Relaxed structures from a DFT study of In on Si's site at the Frank partial of interstitial type in Si (Fd-3m)

They can include metastable forms and reference structures, such as a clean host or a free molecule. Learned potentials proposed many of the starting structures, and made any amorphous part.

The defect in the dipole's cell (InSi623, net moment 1 μB), relaxed in r2SCAN:
624
Lattice="20.0514 -20.3168 -0.0005 20.2121 20.3168 -0.0013 0 0 15.3992" pbc="T T T"
Si 25.354 -12.401 0.017
Si 18.648 -9.761 0.018
Si 14.117 -9.164 0.006
Si 20.897 -9.013 0.036
Si 14.137 -6.772 0.043
Si 25.561 6.797 0.038
Si 18.799 9.019 0.035
Si 25.579 9.188 0.002
Si 21.046 9.773 0.015
Si 14.338 12.394 0.018
Si 25.369 -10.06 0.051
Si 27.653 -9.536 0.092
Si 27.652 -7.159 0.101
Si 20.924 -6.661 0.071
Si 29.93 -6.629 0.084
Si 23.203 -5.974 0.088
Si 16.373 -5.899 0.065
Si 29.955 -4.262 0.096
Si 23.252 -3.596 0.124
Si 16.389 -3.519 0.113
Si 25.539 -2.883 0.141
Si 11.803 -2.813 0.119
Si 18.668 -2.739 0.12
Si 21.039 2.751 0.118
Si 27.853 2.884 0.063
Si 23.315 3.536 0.106
Si 16.454 3.601 0.132
Si 23.328 5.917 0.06
Si 16.496 5.977 0.093
Si 9.778 6.556 0.126
Si 18.774 6.668 0.072
Si 12.043 7.133 0.111
Si 12.041 9.513 0.091
Si 14.324 10.05 0.053
Si 18.718 -0.366 0.185
Si 25.448 -0.449 0.19
Si 20.995 0.378 0.181
Si 27.635 0.421 0.232
Si 14.168 2.89 0.161
Si 9.758 4.16 0.173
Si 14.179 0.47 0.274
Si 11.917 -0.297 0.423
Si 8.3 -1.338 1.475
Si 31.281 1.313 1.546
Si 6.012 -1.136 1.602
Si 33.683 -1.126 1.702
Si 5.953 1.125 1.659
Si 33.592 1.134 1.654
Si 3.842 1.955 1.745
Si 37.803 1.977 1.746
Si 22.083 18.351 1.739
Si 19.739 -19.148 1.76
Si 17.555 -15.998 1.845
Si 6.387 -4.764 1.843
Si 8.506 -3.633 1.842
Si 35.807 -1.945 1.764
Si 31.16 3.637 1.847
Si 33.288 4.774 1.847
Si 22.129 16.01 1.839
Si 19.935 19.158 1.761
Si 24.116 -16.063 1.873
Si 19.75 -15.206 1.861
Si 26.441 -13.256 1.941
Si 13.072 -13.212 1.875
Si 19.75 -12.876 1.901
Si 15.258 -12.234 1.893
Si 21.984 -12.15 1.92
Si 15.273 -9.875 1.928
Si 10.81 -9.57 1.895
Si 17.503 -9.019 1.947
Si 10.858 -7.192 1.89
Si 33.33 -4.739 1.899
Si 35.622 -4.25 1.872
Si 6.361 4.737 1.898
Si 28.841 7.22 1.89
Si 22.195 9.034 1.943
Si 28.888 9.598 1.893
Si 24.422 9.896 1.923
Si 17.706 12.152 1.918
Si 24.431 12.252 1.887
Si 19.939 12.884 1.898
Si 26.615 13.227 1.868
Si 13.252 13.251 1.943
Si 19.936 15.216 1.858
Si 28.741 -10.448 2.022
Si 22.007 -9.816 1.958
Si 24.281 -9.195 1.978
Si 31.005 -7.515 2.025
Si 24.303 -6.835 2.009
Si 17.524 -6.656 1.985
Si 26.579 -6.226 2.028
Si 12.981 -6.03 1.971
Si 19.788 -5.881 2.001
Si 26.643 -3.827 2.048
Si 12.972 -3.595 2.034
Si 19.825 -3.516 2.04
Si 15.233 -2.737 2.045
Si 24.477 2.756 2.037
Si 19.886 3.529 2.04
Si 26.733 3.621 2.025
Si 19.917 5.893 2
Si 26.72 6.057 1.968
Si 13.11 6.201 2.04
Si 22.178 6.672 1.981
Si 15.389 6.823 2.015
Si 8.694 7.49 2.036
Si 15.411 9.186 1.981
Si 17.685 9.817 1.957
Si 10.958 10.427 2.021
Si 28.967 -3.36 2.054
Si 22.116 -2.785 2.054
Si 22.15 -0.408 2.114
Si 17.576 0.421 2.116
Si 17.599 2.797 2.059
Si 10.793 3.153 2.132
Si 13.072 3.795 2.076
In 28.758 -0.788 2.221
Si 15.309 -0.343 2.171
Si 24.425 0.359 2.153
Si 10.878 0.716 2.423
Si 8.827 -0.068 3.337
Si 5.033 -1.925 3.549
Si 30.895 0.144 3.546
Si 7.152 1.595 3.579
Si 34.634 1.938 3.568
Si 20.754 -18.343 3.688
Si 32.518 -1.585 3.654
Si 2.878 -1.157 3.653
Si 36.831 -1.145 3.677
Si 2.841 1.155 3.669
Si 36.792 1.169 3.656
Si 18.92 18.355 3.688
Si 20.828 -16.002 3.781
Si 23.046 -15.265 3.8
Si 16.46 -15.229 3.774
Si 23.077 -12.952 3.841
Si 16.429 -12.906 3.813
Si 18.643 -12.098 3.829
Si 11.959 -10.224 3.822
Si 9.71 -6.537 3.805
Si 5.182 -4.214 3.759
Si 9.73 -4.148 3.789
Si 32.254 -3.883 3.829
Si 7.444 3.879 3.82
Si 29.977 4.198 3.804
Si 34.501 4.231 3.761
Si 29.992 6.58 3.811
Si 32.126 7.73 3.805
Si 27.741 10.256 3.818
Si 21.051 12.113 3.826
Si 27.786 12.619 3.797
Si 23.263 12.925 3.808
Si 16.615 12.955 3.84
Si 23.226 15.245 3.769
Si 16.644 15.269 3.799
Si 18.858 16.012 3.778
Si 25.357 -12.397 3.867
Si 25.373 -10.055 3.902
Si 18.652 -9.756 3.868
Si 27.658 -9.528 3.943
Si 14.12 -9.161 3.856
Si 20.902 -9.007 3.886
Si 14.139 -6.769 3.892
Si 20.933 -6.653 3.922
Si 23.216 -5.964 3.937
Si 16.374 -5.898 3.914
Si 23.33 5.917 3.909
Si 16.496 5.977 3.943
Si 18.774 6.668 3.922
Si 25.562 6.798 3.889
Si 18.799 9.02 3.885
Si 25.579 9.189 3.851
Si 12.041 9.513 3.945
Si 21.046 9.773 3.864
Si 14.323 10.051 3.904
Si 14.337 12.394 3.869
Si 27.658 -7.146 3.955
Si 29.932 -6.598 3.98
Si 29.951 -4.217 4.014
Si 23.276 -3.582 3.969
Si 16.39 -3.518 3.962
Si 25.578 -2.877 3.986
Si 11.803 -2.812 3.968
Si 18.67 -2.738 3.968
Si 18.722 -0.366 4.031
Si 21 0.378 4.027
Si 21.043 2.751 3.967
Si 14.167 2.89 4.01
Si 27.907 2.895 3.989
Si 23.32 3.536 3.955
Si 16.453 3.602 3.981
Si 9.757 4.16 4.023
Si 9.777 6.556 3.976
Si 12.043 7.134 3.962
Si 25.63 -0.441 4.085
Si 14.178 0.47 4.123
Si 11.916 -0.297 4.273
Si 27.905 0.438 4.37
Si 8.298 -1.338 5.325
Si 31.472 1.421 5.433
Si 6.01 -1.135 5.452
Si 5.951 1.126 5.509
Si 33.74 1.148 5.51
Si 19.739 -19.146 5.608
Si 35.857 -1.953 5.613
Si 33.752 -1.116 5.557
Si 3.84 1.955 5.595
Si 37.803 1.98 5.593
Si 22.082 18.353 5.587
Si 19.934 19.159 5.609
Si 24.116 -16.063 5.722
Si 17.556 -15.994 5.694
Si 19.752 -15.203 5.71
Si 13.088 -13.191 5.727
Si 15.271 -12.223 5.744
Si 10.811 -9.568 5.745
Si 10.859 -7.19 5.74
Si 6.386 -4.764 5.693
Si 35.631 -4.253 5.725
Si 8.505 -3.633 5.691
Si 31.201 3.707 5.714
Si 6.361 4.737 5.748
Si 33.323 4.804 5.704
Si 28.839 7.228 5.745
Si 28.888 9.604 5.745
Si 24.431 12.253 5.737
Si 19.939 12.885 5.746
Si 26.615 13.228 5.717
Si 19.936 15.216 5.706
Si 22.129 16.012 5.688
Si 26.442 -13.255 5.792
Si 19.754 -12.871 5.75
Si 21.989 -12.144 5.769
Si 15.278 -9.867 5.778
Si 22.014 -9.807 5.807
Si 24.29 -9.181 5.828
Si 17.507 -9.014 5.796
Si 17.527 -6.653 5.834
Si 12.981 -6.03 5.821
Si 19.79 -5.878 5.849
Si 33.337 -4.739 5.753
Si 19.917 5.893 5.849
Si 26.714 6.076 5.826
Si 22.178 6.672 5.83
Si 22.195 9.035 5.792
Si 15.411 9.186 5.83
Si 17.685 9.818 5.806
Si 24.422 9.896 5.773
Si 17.706 12.153 5.767
Si 13.256 13.251 5.795
Si 28.742 -10.446 5.873
Si 31.009 -7.518 5.888
Si 24.317 -6.815 5.86
Si 26.599 -6.198 5.882
Si 26.643 -3.787 5.914
Si 12.972 -3.594 5.883
Si 19.829 -3.514 5.886
Si 22.121 -2.784 5.897
Si 15.233 -2.738 5.893
Si 22.159 -0.408 5.948
Si 17.599 2.796 5.907
Si 24.48 2.756 5.885
Si 19.887 3.529 5.887
Si 26.724 3.648 5.891
Si 13.071 3.795 5.925
Si 13.109 6.201 5.89
Si 15.388 6.823 5.864
Si 8.694 7.492 5.886
Si 10.96 10.426 5.877
Si 28.919 -3.139 5.954
Si 15.31 -0.343 6.019
Si 17.577 0.42 5.962
Si 24.441 0.356 5.983
Si 10.792 3.153 5.982
Si 28.852 -0.686 6.303
Si 10.875 0.716 6.273
Si 8.824 -0.068 7.188
Si 30.887 0.094 7.237
Si 5.031 -1.924 7.399
Si 7.148 1.595 7.43
Si 20.752 -18.342 7.539
Si 32.549 -1.582 7.471
Si 2.875 -1.157 7.504
Si 36.85 -1.144 7.535
Si 2.839 1.156 7.519
Si 36.833 1.169 7.526
Si 34.689 1.949 7.45
Si 18.934 18.353 7.545
Si 20.828 -16 7.631
Si 23.046 -15.263 7.65
Si 16.472 -15.223 7.629
Si 5.182 -4.213 7.608
Si 9.729 -4.147 7.639
Si 34.518 4.239 7.622
Si 27.785 12.621 7.648
Si 23.225 15.247 7.617
Si 18.863 16.011 7.63
Si 16.435 -12.901 7.666
Si 23.078 -12.949 7.691
Si 25.358 -12.393 7.717
Si 18.647 -12.096 7.68
Si 11.957 -10.226 7.672
Si 18.653 -9.756 7.718
Si 14.119 -9.161 7.706
Si 20.902 -9.008 7.735
Si 14.138 -6.77 7.742
Si 9.709 -6.537 7.655
Si 32.255 -3.873 7.671
Si 7.443 3.879 7.67
Si 29.964 4.187 7.655
Si 29.985 6.574 7.662
Si 25.556 6.807 7.743
Si 32.124 7.727 7.654
Si 18.799 9.02 7.733
Si 25.576 9.196 7.704
Si 21.045 9.774 7.713
Si 27.74 10.259 7.67
Si 21.051 12.114 7.674
Si 14.34 12.394 7.72
Si 23.262 12.927 7.656
Si 16.618 12.954 7.692
Si 16.648 15.268 7.653
Si 25.376 -10.049 7.751
Si 27.66 -9.522 7.793
Si 27.659 -7.138 7.805
Si 20.929 -6.656 7.771
Si 29.923 -6.558 7.814
Si 23.209 -5.968 7.788
Si 16.374 -5.898 7.763
Si 23.255 -3.591 7.824
Si 16.39 -3.518 7.81
Si 25.541 -2.881 7.847
Si 11.802 -2.813 7.817
Si 18.67 -2.738 7.815
Si 21.04 2.751 7.815
Si 27.897 2.842 7.815
Si 23.316 3.534 7.802
Si 16.452 3.601 7.828
Si 23.328 5.916 7.758
Si 16.495 5.977 7.791
Si 9.777 6.556 7.826
Si 18.773 6.669 7.769
Si 12.043 7.132 7.813
Si 12.042 9.512 7.797
Si 14.324 10.05 7.754
Si 29.942 -4.156 7.852
Si 18.723 -0.366 7.875
Si 21.003 0.378 7.866
Si 14.166 2.888 7.858
Si 9.757 4.16 7.873
Si 25.534 -0.458 7.956
Si 14.175 0.468 7.969
Si 11.915 -0.298 8.12
Si 27.79 0.316 8.132
Si 8.296 -1.337 9.175
Si 31.402 1.362 9.214
Si 6.008 -1.135 9.303
Si 33.687 1.15 9.336
Si 33.744 -1.111 9.399
Si 5.947 1.125 9.361
Si 3.836 1.955 9.448
Si 22.087 18.351 9.442
Si 19.754 -19.147 9.469
Si 17.563 -15.993 9.548
Si 6.386 -4.762 9.543
Si 8.505 -3.632 9.541
Si 35.85 -1.948 9.46
Si 37.824 1.982 9.461
Si 22.132 16.01 9.539
Si 19.941 19.159 9.466
Si 24.115 -16.062 9.572
Si 19.757 -15.202 9.562
Si 26.442 -13.254 9.641
Si 13.082 -13.202 9.576
Si 19.756 -12.871 9.602
Si 15.266 -12.229 9.594
Si 21.99 -12.144 9.619
Si 15.275 -9.872 9.628
Si 10.81 -9.569 9.595
Si 17.504 -9.017 9.646
Si 10.858 -7.191 9.589
Si 33.333 -4.736 9.598
Si 35.628 -4.249 9.573
Si 31.191 3.66 9.551
Si 6.36 4.738 9.598
Si 33.31 4.789 9.552
Si 28.836 7.225 9.594
Si 22.193 9.037 9.64
Si 28.886 9.602 9.594
Si 24.416 9.905 9.621
Si 17.709 12.151 9.618
Si 24.428 12.259 9.586
Si 19.941 12.884 9.597
Si 26.614 13.23 9.568
Si 13.255 13.255 9.642
Si 19.94 15.215 9.558
Si 28.742 -10.444 9.721
Si 22.013 -9.809 9.657
Si 24.289 -9.182 9.678
Si 31.003 -7.496 9.725
Si 24.312 -6.818 9.71
Si 17.523 -6.656 9.684
Si 26.592 -6.201 9.733
Si 12.98 -6.031 9.67
Si 19.785 -5.882 9.699
Si 12.971 -3.595 9.732
Si 19.818 -3.518 9.737
Si 15.233 -2.738 9.742
Si 24.467 2.754 9.735
Si 19.88 3.53 9.733
Si 26.725 3.622 9.725
Si 19.913 5.894 9.697
Si 26.714 6.061 9.666
Si 13.111 6.196 9.738
Si 22.173 6.675 9.677
Si 15.39 6.821 9.714
Si 8.695 7.493 9.735
Si 15.413 9.184 9.679
Si 17.687 9.815 9.656
Si 10.957 10.439 9.72
Si 26.63 -3.792 9.764
Si 28.908 -3.148 9.814
Si 22.106 -2.787 9.75
Si 22.127 -0.409 9.804
Si 17.569 0.42 9.805
Si 24.392 0.356 9.847
Si 17.594 2.796 9.755
Si 10.793 3.151 9.831
Si 13.073 3.791 9.774
Si 15.305 -0.344 9.865
Si 28.822 -0.705 10.111
Si 10.878 0.714 10.122
Si 8.826 -0.068 11.037
Si 30.859 0.079 11.062
Si 5.032 -1.924 11.252
Si 32.532 -1.586 11.309
Si 7.151 1.595 11.278
Si 34.651 1.94 11.284
Si 20.753 -18.343 11.403
Si 2.876 -1.158 11.359
Si 36.839 -1.144 11.386
Si 2.839 1.155 11.377
Si 36.805 1.169 11.368
Si 18.926 18.354 11.395
Si 20.829 -16.001 11.484
Si 23.046 -15.264 11.501
Si 16.465 -15.228 11.478
Si 23.078 -12.951 11.542
Si 16.43 -12.906 11.515
Si 18.643 -12.099 11.53
Si 11.956 -10.23 11.521
Si 9.709 -6.536 11.504
Si 5.182 -4.213 11.46
Si 9.73 -4.147 11.489
Si 32.25 -3.877 11.519
Si 7.444 3.879 11.519
Si 29.962 4.173 11.493
Si 34.509 4.231 11.469
Si 29.986 6.564 11.506
Si 32.122 7.723 11.502
Si 25.574 9.199 11.545
Si 27.739 10.259 11.518
Si 21.051 12.113 11.526
Si 27.785 12.622 11.497
Si 23.262 12.926 11.51
Si 16.618 12.954 11.539
Si 23.226 15.247 11.471
Si 16.649 15.268 11.498
Si 18.863 16.011 11.478
Si 25.358 -12.395 11.567
Si 25.374 -10.052 11.601
Si 18.65 -9.759 11.568
Si 27.659 -9.525 11.642
Si 14.117 -9.164 11.556
Si 20.899 -9.011 11.585
Si 14.136 -6.772 11.592
Si 20.925 -6.66 11.621
Si 23.204 -5.972 11.638
Si 16.371 -5.9 11.613
Si 23.303 3.541 11.647
Si 23.322 5.921 11.604
Si 16.496 5.976 11.642
Si 18.774 6.668 11.621
Si 25.55 6.811 11.577
Si 18.799 9.019 11.585
Si 12.043 9.507 11.634
Si 21.046 9.772 11.565
Si 14.325 10.049 11.601
Si 14.341 12.392 11.565
Si 27.656 -7.143 11.654
Si 29.92 -6.564 11.664
Si 29.937 -4.163 11.706
Si 23.245 -3.596 11.673
Si 16.386 -3.521 11.661
Si 25.53 -2.885 11.695
Si 11.804 -2.813 11.668
Si 18.663 -2.74 11.666
Si 18.699 -0.368 11.722
Si 20.965 0.379 11.71
Si 21.028 2.752 11.661
Si 27.889 2.837 11.658
Si 14.168 2.889 11.709
Si 16.453 3.6 11.68
Si 9.757 4.159 11.722
Si 9.778 6.555 11.674
Si 12.044 7.129 11.656
Si 25.514 -0.461 11.799
Si 14.18 0.469 11.822
Si 27.776 0.307 11.941
Si 11.918 -0.298 11.971
Si 8.3 -1.338 13.025
Si 31.376 1.349 13.055
Si 6.013 -1.135 13.153
Si 33.72 -1.119 13.246
Si 5.955 1.125 13.211
Si 33.662 1.143 13.181
Si 19.728 -19.147 13.321
Si 35.832 -1.949 13.308
Si 3.845 1.954 13.297
Si 37.788 1.976 13.314
Si 22.079 18.352 13.294
Si 19.929 19.159 13.319
Si 24.117 -16.063 13.423
Si 17.554 -15.998 13.398
Si 19.75 -15.206 13.412
Si 13.078 -13.207 13.424
Si 15.262 -12.232 13.443
Si 10.81 -9.57 13.444
Si 10.858 -7.192 13.439
Si 6.387 -4.764 13.394
Si 33.339 -4.743 13.44
Si 35.63 -4.252 13.418
Si 8.506 -3.633 13.391
Si 31.185 3.651 13.394
Si 6.361 4.736 13.447
Si 33.303 4.783 13.4
Si 28.836 7.222 13.438
Si 28.886 9.599 13.441
Si 24.431 12.252 13.438
Si 19.939 12.884 13.448
Si 26.614 13.228 13.418
Si 19.936 15.216 13.409
Si 22.129 16.011 13.39
Si 26.441 -13.257 13.49
Si 19.751 -12.875 13.451
Si 21.986 -12.148 13.469
Si 15.273 -9.874 13.478
Si 22.009 -9.812 13.507
Si 24.285 -9.187 13.528
Si 17.502 -9.02 13.496
Si 17.52 -6.658 13.534
Si 12.981 -6.031 13.521
Si 19.782 -5.884 13.549
Si 26.698 3.655 13.545
Si 19.916 5.893 13.55
Si 26.704 6.078 13.5
Si 22.177 6.673 13.531
Si 22.195 9.035 13.493
Si 15.412 9.186 13.53
Si 17.686 9.817 13.507
Si 24.421 9.896 13.473
Si 17.706 12.152 13.468
Si 13.256 13.248 13.488
Si 28.741 -10.45 13.569
Si 31.011 -7.533 13.554
Si 24.308 -6.824 13.559
Si 26.588 -6.21 13.581
Si 26.621 -3.802 13.608
Si 12.972 -3.595 13.583
Si 19.815 -3.521 13.588
Si 22.101 -2.789 13.601
Si 15.233 -2.738 13.594
Si 22.089 -0.412 13.636
Si 17.597 2.796 13.608
Si 24.451 2.759 13.575
Si 19.884 3.529 13.589
Si 13.073 3.794 13.625
Si 13.11 6.2 13.588
Si 15.389 6.822 13.564
Si 8.694 7.488 13.584
Si 10.961 10.415 13.559
Si 28.895 -3.158 13.662
Si 15.309 -0.343 13.721
Si 17.575 0.42 13.665
Si 24.332 0.359 13.663
Si 10.793 3.152 13.681
Si 28.791 -0.698 13.926
Si 10.88 0.715 13.972
Si 8.829 -0.069 14.887
Si 30.822 0.064 14.909
Si 5.034 -1.925 15.099
Si 7.155 1.595 15.129
Si 34.599 1.928 15.149
Si 20.754 -18.344 15.241
Si 32.502 -1.599 15.157
Si 2.879 -1.158 15.205
Si 36.818 -1.147 15.239
Si 2.841 1.155 15.22
Si 36.766 1.167 15.227
Si 18.91 18.355 15.248
Si 20.827 -16.003 15.332
Si 23.045 -15.266 15.35
Si 16.457 -15.233 15.327
Si 5.182 -4.214 15.309
Si 9.73 -4.148 15.339
Si 29.955 4.173 15.333
Si 34.498 4.225 15.319
Si 27.786 12.619 15.347
Si 23.226 15.245 15.319
Si 18.857 16.012 15.329
Si 23.075 -12.954 15.391
Si 16.425 -12.91 15.365
Si 18.639 -12.102 15.38
Si 11.956 -10.229 15.37
Si 9.71 -6.538 15.354
Si 32.254 -3.896 15.359
Si 7.445 3.88 15.369
Si 29.985 6.563 15.353
Si 32.12 7.723 15.35
Si 27.741 10.255 15.368
Si 21.051 12.113 15.376
Si 23.262 12.925 15.359
Si 16.615 12.956 15.39
Si 16.643 15.27 15.35
